Relaxed crystal structures

SrCuSi (P63/mmc), relaxed in PBE:
{"group": "P6_3/mmc", "cell": {"a": 4.12, "c": 9.362}, "sites": [["Sr", "2a", 0, 0, 0], ["Cu", "2c", "1/3", "2/3", 0.25], ["Si", "2d", "1/3", "2/3", 0.75]]}

Sr2Pd2N (Pmmm), relaxed in r2SCAN:
{"group": "Pmmm", "cell": {"a": 3.88, "b": 3.721, "c": 7.489}, "sites": [["Sr", "2q", 0, 0, 0.251], ["Pd", "1f", 0.5, 0.5, 0], ["Pd", "1h", 0.5, 0.5, 0.5], ["N", "1e", 0, 0.5, 0]]}

SrPdN (P4/mmm), relaxed in r2SCAN:
{"group": "P4/mmm", "cell": {"a": 3.831, "c": 3.869}, "sites": [["Sr", "1a", 0, 0, 0], ["Pd", "1d", 0.5, 0.5, 0.5], ["N", "1c", 0.5, 0.5, 0]]}

SrPdN (P63/mmc), relaxed in r2SCAN:
{"group": "P6_3/mmc", "cell": {"a": 3.792, "c": 8.127}, "sites": [["Sr", "2a", 0, 0, 0], ["Pd", "2c", "1/3", "2/3", 0.25], ["N", "2d", "1/3", "2/3", 0.75]]}

SrPdN (P42/mmc), relaxed in PBE:
{"group": "P4_2/mmc", "cell": {"a": 3.884, "c": 7.588}, "sites": [["Sr", "2e", 0, 0, 0.25], ["Pd", "2b", 0.5, 0.5, 0], ["N", "2c", 0, 0.5, 0]]}
